Relaxed structures from a DFT study of an O vacancy in a stack of monoclinic HfO2(001) between Ti3AlC(001) electrodes

They can include metastable forms and reference structures, such as a clean host or a free molecule. Learned potentials proposed many of the starting structures, and made any amorphous part.

A periodic cell (Al24C16Hf60O119Ti56, net moment 1.4 μB), relaxed in r2SCAN:
275
Lattice="11.465 0 0 0.1213 11.555 0 -0.1703 -0.0264 27.0617" pbc="T T T"
Al 5.257 0.043 0.011
Al 10.999 0.043 0.044
Al 8.364 8.844 0.015
Al 2.521 8.814 0.132
Al 8.263 3.107 0.206
Al 5.405 5.799 0.21
Ti 1.057 1.584 1.846
Ti 6.856 10.224 1.834
C 2.447 0.126 1.947
Ti 3.891 1.584 1.881
Ti 1.093 4.426 1.934
Ti 9.7 7.323 1.935
C 8.188 0.113 2.024
Ti 6.736 1.532 1.997
Ti 9.648 1.552 2.032
C 11.092 3 2.038
Ti 1.055 7.282 2.018
Ti 6.879 7.368 1.985
C 5.411 8.77 1.987
C 11.152 8.773 2.006
Ti 1.12 10.232 2.047
Ti 4.02 10.242 1.994
Ti 9.707 10.207 1.973
C 5.359 3.007 2.075
Ti 3.91 4.415 2.088
Ti 9.717 4.488 2.118
C 2.519 5.885 2.074
C 8.261 5.893 2.083
Ti 3.976 7.314 2.103
Ti 6.81 4.458 2.222
Ti 8.108 0.039 4.099
Al 5.321 0.109 4.106
Al 11.057 0.132 4.077
Ti 2.515 0.206 4.062
Al 2.489 2.993 4.132
Ti 11.192 3.046 4.141
Ti 11.077 8.704 4.107
Al 2.556 8.768 4.101
Al 8.279 8.776 4.117
Ti 5.501 8.856 4.095
Ti 5.283 2.909 4.172
Al 8.238 2.981 4.155
Ti 2.442 5.804 4.173
Al 5.39 5.904 4.171
Al 11.124 5.889 4.167
Ti 8.32 5.976 4.212
Ti 1.122 10.226 6.045
Ti 9.654 1.534 6.141
C 2.459 0.113 6.159
C 8.196 0.103 6.182
C 11.087 2.997 6.242
Ti 6.829 4.429 6.197
Ti 3.97 7.34 6.168
C 5.421 8.78 6.176
C 11.145 8.773 6.217
Ti 9.7 10.186 6.167
Ti 4.051 10.274 6.204
Ti 6.719 1.476 6.287
Ti 1.082 1.593 6.269
C 5.376 2.986 6.271
Ti 3.914 4.417 6.268
Ti 9.72 4.485 6.273
C 2.525 5.894 6.282
Ti 1.053 7.29 6.29
Ti 6.879 7.366 6.292
Ti 3.905 1.55 6.378
Ti 1.088 4.432 6.443
C 8.252 5.895 6.377
Ti 9.687 7.351 6.413
Ti 6.874 10.207 6.361
Al 2.551 8.884 8.028
Al 11.027 0.038 8.074
Al 8.262 2.918 8.067
Al 5.388 5.862 8.129
Ti 2.257 -0.003 8.268
Al 5.291 0.068 8.343
Ti 8.274 0.17 8.293
Al 2.576 3.067 8.291
Ti 5.329 3.188 8.348
Al 11.085 5.863 8.265
Ti 5.369 8.613 8.261
Ti 11.296 8.964 8.347
Ti 11.092 2.754 8.376
Ti 2.638 6.154 8.43
Al 8.391 8.937 8.408
Ti 8.254 5.51 8.539
O 3.568 3.208 9.909
O 2.462 0.716 10.018
O 10.351 5.852 9.97
O 5.737 8.278 10.135
O 8.032 0.933 10.153
O 0.239 2.368 10.333
O 11.277 8.613 10.278
O 5.268 11.484 10.294
O 7.595 4.839 10.523
O 2.56 6.732 10.452
Hf 6.415 6.443 10.888
Hf 1.817 8.541 10.876
Hf 4.044 1.558 11.018
Hf 10.955 4.119 10.968
Hf 7.768 2.846 11.102
Hf 8.833 10.936 11.098
Hf 3.208 4.946 11.205
Hf 0.847 0.641 11.25
Hf 10.149 7.361 11.363
Hf 5.435 9.781 11.38
O 5.822 2.517 11.482
O 8.13 7.263 11.632
O 10.397 0.109 11.732
O 1.239 4.683 11.708
O 3.492 9.41 11.677
O 5.099 5.379 12.086
O 9.619 3.099 12.154
O 7.352 10.051 12.24
O 2.74 0.77 12.439
O 0.571 7.611 12.409
O 3.545 3.173 12.547
O 1.244 10.181 12.472
O 10.411 5.588 12.59
O 5.848 7.858 12.646
O 8.107 0.917 12.652
O 9.716 8.765 12.903
O 0.483 1.673 13.044
O 7.39 3.852 13.055
O 2.879 6.064 13.127
O 5.105 10.841 13.168
Hf 5.42 3.552 13.443
Hf 9.964 1.24 13.524
Hf 7.724 8.198 13.498
Hf 3.082 10.463 13.529
Hf 0.882 5.835 13.555
Hf 9.088 4.55 13.89
Hf 4.544 6.853 13.921
Hf 0.016 9.179 13.899
Hf 6.902 11.513 13.941
Hf 2.242 2.231 13.979
O 5.811 1.737 14.248
O 1.305 4.012 14.336
O 8.236 6.397 14.276
O 3.584 8.628 14.288
O 10.587 11.012 14.336
O 10.009 2.884 14.848
O 5.469 5.159 14.829
O 0.923 7.473 14.942
O 7.803 9.811 14.873
O 3.113 0.516 14.972
O 8.483 0.807 15.198
O 3.906 3.117 15.173
O 10.831 5.424 15.186
O 6.277 7.745 15.202
O 1.665 10.039 15.164
O 8.078 4.266 15.717
O 10.364 8.823 15.673
O 1.153 1.908 15.774
O 3.579 6.575 15.812
O 5.922 11.223 15.808
Hf 4.795 1.431 16.142
Hf 0.245 3.741 16.143
Hf 7.158 6.067 16.134
Hf 9.495 10.669 16.129
Hf 2.59 8.347 16.153
Hf 8.547 2.45 16.535
Hf 1.65 0.106 16.589
Hf 3.989 4.73 16.557
Hf 10.898 7.055 16.557
Hf 6.331 9.373 16.564
O 6.537 2.179 16.893
O 1.982 4.465 16.917
O 4.322 9.118 16.901
O 8.889 6.713 16.968
O 11.231 11.317 16.954
O 10.431 2.711 17.477
O 5.888 5.036 17.509
O 1.327 7.324 17.534
O 8.232 9.646 17.522
O 3.553 0.4 17.555
O 8.837 0.564 17.779
O 4.269 2.858 17.778
O 11.188 5.184 17.817
O 6.627 7.494 17.81
O 2.066 9.787 17.826
O 1.278 1.119 18.407
O 8.177 3.507 18.353
O 3.636 5.692 18.445
O 10.525 8.121 18.361
O 5.964 10.344 18.425
Hf 6.171 3.164 18.741
Hf 10.728 0.831 18.75
Hf 1.623 5.449 18.781
Hf 8.519 7.781 18.787
Hf 3.962 10.08 18.786
Hf 3.023 1.819 19.195
Hf 9.899 4.18 19.174
Hf 5.366 6.471 19.201
Hf 0.79 8.754 19.203
Hf 7.706 11.088 19.18
O 6.651 1.349 19.527
O 2.04 3.596 19.537
O 4.367 8.237 19.532
O 11.374 10.587 19.617
O 9.08 6.037 19.692
O 10.776 2.497 20.047
O 1.686 7.079 20.123
O 3.921 0.141 20.153
O 6.287 4.78 20.172
O 8.599 9.406 20.159
O 9.272 0.402 20.369
O 4.702 2.745 20.357
O 7.036 7.355 20.415
O 0.161 5.02 20.481
O 2.481 9.652 20.526
O 8.794 3.847 20.95
O 11.161 8.407 21.014
O 6.669 10.81 21.009
O 1.978 1.482 21.071
O 4.379 6.184 21.079
Hf 5.557 1.019 21.34
Hf 1.052 3.317 21.378
Hf 7.929 5.653 21.447
Hf 3.423 7.964 21.432
Hf 10.313 10.281 21.402
Hf 9.268 2.049 21.715
Hf 4.84 4.33 21.824
Hf 0.26 6.644 21.842
Hf 7.123 9.001 21.832
Hf 2.499 11.231 21.924
O 7.315 1.628 22.224
O 2.823 3.917 22.191
O 5.115 8.751 22.211
O 0.538 10.89 22.372
O 11.152 2.3 22.523
O 9.748 5.927 22.541
O 2.094 6.969 22.642
O 4.274 0.041 22.781
O 6.68 4.653 22.848
O 9.085 9.22 22.77
O 9.588 0.225 22.94
O 5.08 2.459 22.892
O 7.437 7.195 22.96
O 0.623 4.718 23.195
O 2.876 9.381 23.292
O 8.882 3.155 23.565
O 11.317 7.754 23.639
O 4.416 5.263 23.721
O 6.808 10.082 23.682
O 1.961 0.735 23.847
Hf -0.04 0.83 23.957
Hf 7.002 2.539 24.068
Hf 2.538 4.678 24.128
Hf 9.302 7.365 24.058
Hf 4.818 9.818 24.111
Hf 3.797 1.616 24.324
Hf 10.37 4.27 24.264
Hf 6.108 6.192 24.432
Hf 1.645 8.123 24.45
Hf 8.68 10.667 24.38
O 5.316 7.996 24.869
O 7.668 0.819 24.963
O 11.13 2.554 25.06
O 8.105 6.045 25.06
O 2.257 6.381 25.116
O 5.399 2.321 25.304
O 10.622 11.198 25.303
O 9.072 8.853 25.431
O 4.26 11.454 25.426
Al 2.431 3.074 26.861
Al 10.86 5.811 26.945
Ti 5.16 8.496 26.906
Ti 2.534 11.493 26.902
Ti 7.898 0.369 26.984
Ti 10.894 3.017 26.955
Ti 5.375 3.102 27.035
Ti 7.952 5.705 26.993
Ti 2.378 5.962 27.035
Ti 11.003 8.726 26.967
